Relaxed crystal structures

Ni2Te (P4/nmm), relaxed in r2SCAN:
{"group": "P4/nmm", "origin": 1, "cell": {"a": 3.848, "c": 5.972}, "sites": [["Ni", "2a", 0, 0, 0], ["Ni", "2c", 0, 0.5, 0.2791], ["Te", "2c", 0, 0.5, 0.7112]]}

Ni2Te (P-3m1), relaxed in r2SCAN:
{"group": "P-3m1", "cell": {"a": 3.993, "c": 7.679}, "sites": [["Ni", "2c", 0, 0, 0.1566], ["Ni", "2d", "1/3", "2/3", 0.0545], ["Te", "2d", "1/3", "2/3", 0.7212]]}

Ni2Sb (P-3m1), relaxed in r2SCAN:
{"group": "P-3m1", "cell": {"a": 3.966, "c": 7.425}, "sites": [["Ni", "2c", 0, 0, 0.1575], ["Ni", "2d", "1/3", "2/3", 0.0545], ["Sb", "2d", "1/3", "2/3", 0.7071]]}

Ni2Sn (P63/mmc), relaxed in PBEsol:
{"group": "P6_3/mmc", "cell": {"a": 4.231, "c": 5.204}, "sites": [["Ni", "2a", 0, 0, 0], ["Ni", "2d", "1/3", "2/3", 0.75], ["Sn", "2c", "1/3", "2/3", 0.25]]}

Ni2Ge (P-62m), relaxed in PBEsol:
{"group": "P-62m", "cell": {"a": 6.502, "c": 2.841}, "sites": [["Ni", "3f", 0.2896, 0, 0], ["Ni", "3g", 0.6258, 0, 0.5], ["Ge", "2c", "1/3", "2/3", 0], ["Ge", "1b", 0, 0, 0.5]]}

Ni2Te (R3m), relaxed in r2SCAN:
{"group": "R3m", "cell": {"a": 3.976, "c": 33.252}, "sites": [["Ni", "3a", 0, 0, 0.0294], ["Ni", "3a", 0, 0, 0.7217], ["Ni", "3a", 0, 0, 0.4087], ["Ni", "3a", 0, 0, 0.1025], ["Ni", "3a", 0, 0, 0.1797], ["Ni", "3a", 0, 0, 0.8755], ["Te", "3a", 0, 0, 0.3335], ["Te", "3a", 0, 0, 0.8002], ["Te", "3a", 0, 0, 0.5679]]}

Ni2Te (C2/m), relaxed in r2SCAN:
{"group": "C2/m", "cell": {"a": 7.45, "b": 3.729, "c": 15.379, "beta": 96.95}, "sites": [["Ni", "2a", 0, 0, 0], ["Ni", "2c", 0, 0, 0.5], ["Ni", "4i", 0.319, 0, 0.051], ["Ni", "4i", 0.3191, 0, 0.5551], ["Ni", "4i", 0.3574, 0, 0.8955], ["Te", "4i", 0.0305, 0, 0.8351], ["Te", "4i", 0.3528, 0, 0.3832]]}

Ni2In (P63/mmc), relaxed in PBEsol:
{"group": "P6_3/mmc", "cell": {"a": 4.247, "c": 5.164}, "sites": [["Ni", "2a", 0, 0, 0], ["Ni", "2d", "1/3", "2/3", 0.75], ["In", "2c", "1/3", "2/3", 0.25]]}

TaNi2 (I4/mmm), relaxed in PBEsol:
{"group": "I4/mmm", "cell": {"a": 3.135, "c": 7.794}, "sites": [["Ni", "4e", 0, 0, 0.3334], ["Ta", "2a", 0, 0, 0]]}

Ni2Po (P-3m1), relaxed in r2SCAN:
{"group": "P-3m1", "cell": {"a": 4, "c": 16.091}, "sites": [["Ni", "1a", 0, 0, 0], ["Ni", "2d", "1/3", "2/3", 0.0467], ["Ni", "1b", 0, 0, 0.5], ["Ni", "2d", "1/3", "2/3", 0.4004], ["Ni", "2d", "1/3", "2/3", 0.5461], ["Po", "2d", "1/3", "2/3", 0.8763], ["Po", "2c", 0, 0, 0.3308]]}
